Relaxed structures: CaI2 on PtTe2

In the stack, the two sheets are strained by up to about 3% to share a cell.

The stack (Ca3I6Pt4Te8), relaxed in r2SCAN+rVV10:
21
Lattice="7.8421 0 0 -3.9211 6.7915 0 0 0 24.256" pbc="T T F"
Te 0.003 2.264 6.978
Te 3.922 2.264 6.982
Te -1.961 5.658 6.98
Te 1.958 5.662 6.98
Pt -0.001 0 8.404
Pt 3.917 0 8.408
Pt -1.955 3.392 8.406
Pt 1.962 3.399 8.406
Te 1.955 1.138 9.828
Te 5.876 1.126 9.832
Te 0.002 4.53 9.838
Te 3.932 4.525 9.822
I 2.931 0.163 13.722
I -0.994 2.438 13.717
I 2.913 4.699 13.732
Ca 0.309 0.171 15.481
Ca 4.231 2.433 15.482
Ca 0.309 4.697 15.484
I 5.538 0.171 17.238
I 1.617 2.432 17.238
I -2.305 4.697 17.237
